Relaxed surfaces of Ag2BeSiS4 (I-42m)

Miller indices refer to the conventional cell with roughly a = 5.0 Å, c = 12.3 Å. A slab's termination, or an adsorbate's site, needn't be the most stable one. Unless it was free, the lattice is the bulk crystal's, which may come from another functional.

A (101) slab (12 Ag, 6 Be, 24 S and 6 Si atoms), relaxed in r2SCAN with the first 18 atoms held:
48
Lattice="7.0765 0 0 -3.5486 9.3496 0 0 0 28.2816" pbc="T T F"
Be 5.313 0.666 11.827
Be 0 5.34 11.827
S 4.253 2.401 12.524
S -1.059 7.076 12.524
Ag 1.774 2.001 12.984
Ag 3.538 6.676 12.984
S 0.177 3.938 13.446
S 1.941 8.612 13.446
Si 5.313 3.336 14.141
Si 0 8.011 14.141
S 2.489 0.395 14.835
S 4.253 5.069 14.835
Ag 1.774 4.671 15.298
Ag -3.538 9.346 15.298
S 5.491 1.935 15.758
S 0.178 6.609 15.758
Be 3.549 1.331 16.454
Be -1.764 6.006 16.454
S 0.757 6.66 7.688
S 5.926 1.864 7.935
S 1.866 3.271 8.59
Ag -1.432 6.522 8.7
Ag 3.405 1.475 8.837
S 3.634 7.874 8.769
Be 6.267 0.335 9.236
Si -0.016 2.86 9.398
Si 1.739 7.098 9.405
S 0.875 9.022 10.211
S -1.111 4.496 10.251
Ag 3.442 3.856 10.515
Ag -1.744 8.674 10.657
S 0.128 1.285 11.002
S 1.93 5.846 11.147
S 2.492 3.011 17.13
S -2.804 7.723 17.274
Ag 0.035 2.419 17.597
Ag 1.756 7.301 17.659
S 0.203 9.318 18.032
S -1.654 4.717 18.122
Si 3.517 3.773 18.876
Si -1.722 8.883 18.866
Be 4.384 6.387 19.035
S 0.734 1.109 19.645
Ag 5.419 1.068 19.587
S 2.553 5.578 19.552
Ag 0.203 5.972 19.657
S -1.6 7.446 20.42
S 3.931 2.748 20.567

A (101) slab (12 Ag, 6 Be, 24 S and 6 Si atoms), relaxed in r2SCAN:
48
Lattice="4.9965 0 0 0 13.2417 0 0 0 28.2816" pbc="T T F"
Ag 3.046 4.655 7.586
S 0.636 4.366 7.898
S 3.725 11.655 7.933
S 3.892 7.145 8.588
S 1.408 0.64 8.746
Ag 4.539 9.418 8.662
Be 0.072 12.438 9.281
Si 4.939 5.546 9.528
Si 2.562 12.331 9.543
Ag 0.546 2.489 10.122
S 1.206 10.793 10.208
S 3.557 4.087 10.351
Ag 2.826 8.221 10.629
S 1.244 6.299 11.104
S 3.915 13.032 11.059
Be 4.992 11.374 11.888
Be 2.459 4.764 11.956
S 3.67 9.795 12.41
S 1.206 3.155 12.586
Ag 4.923 7.604 12.795
Ag 2.457 0.982 12.981
S 1.267 12.054 13.425
S 3.714 5.445 13.579
Si 2.461 10.387 14.102
Si 4.96 3.819 14.179
S 1.216 8.761 14.702
S 3.765 2.152 14.857
Ag 4.955 13.225 15.3
Ag 2.425 6.602 15.487
S 3.704 11.052 15.696
S 1.172 4.412 15.872
Be 4.957 9.442 16.325
Be 2.494 2.833 16.393
S 1.417 1.174 17.223
S 3.743 7.908 17.178
Ag 0.328 5.985 17.652
S 1.059 10.119 17.931
S 3.705 3.414 18.074
Ag 3.045 11.718 18.16
Si 0.064 1.876 18.738
Si 2.44 8.661 18.754
Be 2.57 1.768 19.001
S 3.906 0.325 19.535
Ag 2.041 4.789 19.619
S 1.393 7.061 19.693
S 1.227 2.552 20.349
S 3.134 9.841 20.384
Ag 0.547 9.552 20.695

A (101) slab (6 Ag, 3 Be, 12 S and 3 Si atoms), relaxed in r2SCAN with the first 10 atoms held:
24
Lattice="4.9965 0 0 -2.4983 6.6209 0 0 0 27.8193" pbc="T T F"
S 3.748 2.19 11.365
Ag 0 0.011 11.827
S 1.248 4.454 12.288
Be 2.498 2.85 12.984
S 1.248 1.246 13.68
Ag 0 5.689 14.141
S -1.248 3.511 14.603
Si 0 1.907 15.298
S 3.748 0.304 15.992
Ag 2.498 4.747 16.454
S 1.631 6.228 7.307
Ag 0.388 1.497 7.852
Be 2.305 5.044 8.699
S 1.321 3.248 9.108
Ag 2.984 0.798 9.247
S -1.124 5.488 10
Si -0.008 3.792 10.699
S 1.181 2.59 16.965
Be 2.479 1.012 17.568
S -1.104 5.904 18.236
Ag -0.023 3.624 19.152
S 3.633 1.419 19.36
Si 2.201 6.242 19.436
S 1.745 4.707 20.63

A (110) slab (6 Ag, 3 Be, 12 S and 3 Si atoms), relaxed in r2SCAN:
24
Lattice="7.0765 0 0 -3.5486 6.1225 0 0 0 24.9993" pbc="T T F"
S -2.569 5.354 7.154
Ag -0.341 5.614 7.755
S -0.077 2.187 8.659
Si 0.157 0.031 8.859
S 1.683 5.196 8.866
Be 1.544 3.197 9.384
Ag -1.521 3.254 10.455
Ag -0.021 6.077 10.663
S 2.886 2.508 10.767
S -2.517 5.584 10.757
Be -0.015 0.098 12.5
S -0.195 2.257 12.5
Si 1.787 3.114 12.5
S 1.571 5.268 12.5
S 2.886 2.508 14.232
S -2.517 5.584 14.243
Ag -0.021 6.077 14.336
Ag -1.521 3.254 14.545
Be 1.544 3.197 15.615
Si 0.157 0.031 16.141
S 1.683 5.196 16.133
S -0.077 2.187 16.34
Ag -0.341 5.614 17.244
S -2.569 5.354 17.846

A (112) slab (8 Ag, 4 Be, 16 S and 4 Si atoms), relaxed in r2SCAN with the first 12 atoms held:
32
Lattice="7.0765 0 0 0 7.0662 0 0 0 26.6424" pbc="T T F"
Be 0 0 11.18
Ag 3.538 1.767 11.18
Si 0 3.533 11.18
Ag 3.538 5.3 11.18
S 0.177 0 13.322
S 0.178 3.533 13.32
S 4.253 1.765 13.631
S 4.253 5.301 13.631
Si 5.313 0 14.241
Ag 1.774 1.767 14.241
Be 5.313 3.533 14.241
Ag 1.774 5.3 14.241
S 1.144 1.776 7.245
S 1.144 5.29 7.245
S 4.008 0 7.254
Ag 5.855 1.446 7.988
Ag 5.855 5.62 7.988
Si 2.083 0 8.122
Be 1.459 3.533 8.27
S 1.949 0 10.282
S 1.931 3.533 10.273
S 6.023 1.782 10.527
S 6.023 5.284 10.527
S 5.495 3.533 16.262
S 5.55 0 16.366
Be 3.56 0 16.888
S 2.555 1.766 16.92
Ag 0.176 1.938 16.888
Ag 0.176 5.128 16.888
S 2.555 5.3 16.92
Si 3.773 3.533 17.603
S 4.328 3.533 19.485

A (102) slab (12 Ag, 6 Be, 24 S and 6 Si atoms), relaxed in r2SCAN:
48
Lattice="4.9965 0 0 0 15.819 0 0 0 24.477" pbc="T T F"
S 1.648 11.136 6.776
S 1.569 3.478 6.89
S 1.152 0.072 7.6
S 1.024 7.862 7.556
Ag 2.187 5.661 7.763
Be 2.214 9.571 7.81
Si 2.159 1.818 7.927
Ag 2.804 12.84 7.876
Ag 0.369 11.699 8.877
Ag 0.181 4.048 9.063
S 3.809 1.903 9.212
S 3.77 9.69 9.226
Be 0.008 0.05 9.382
Si 4.962 7.915 9.396
S 3.784 14.181 9.546
S 3.755 6.156 9.636
S 1.241 0.2 11.111
S 1.246 8.059 11.122
Si 2.474 14.253 11.242
Ag 2.386 2.435 11.285
Ag 2.394 10.332 11.28
S 1.173 12.55 11.308
Be 2.485 6.324 11.373
S 1.183 4.623 11.462
S 3.681 14.37 13.015
Be 4.983 12.67 13.104
Ag 4.885 0.74 13.192
Si 4.972 4.741 13.235
S 3.671 6.444 13.169
Ag 4.893 8.662 13.197
S 3.739 2.975 13.366
S 3.745 10.935 13.355
S 1.256 12.838 14.841
S 1.286 4.813 14.931
Be 2.506 3.125 15.095
Si 2.464 11.079 15.081
S 1.31 1.271 15.265
S 1.272 9.304 15.251
Ag 2.679 14.946 15.414
Ag 2.867 7.295 15.6
Si 4.657 1.357 16.55
Ag 0.306 6.154 16.601
Be 4.712 9.423 16.667
Ag 4.685 13.333 16.714
S 3.65 3.103 16.877
S 3.522 11.132 16.921
S 4.068 15.516 17.587
S 4.146 7.858 17.701
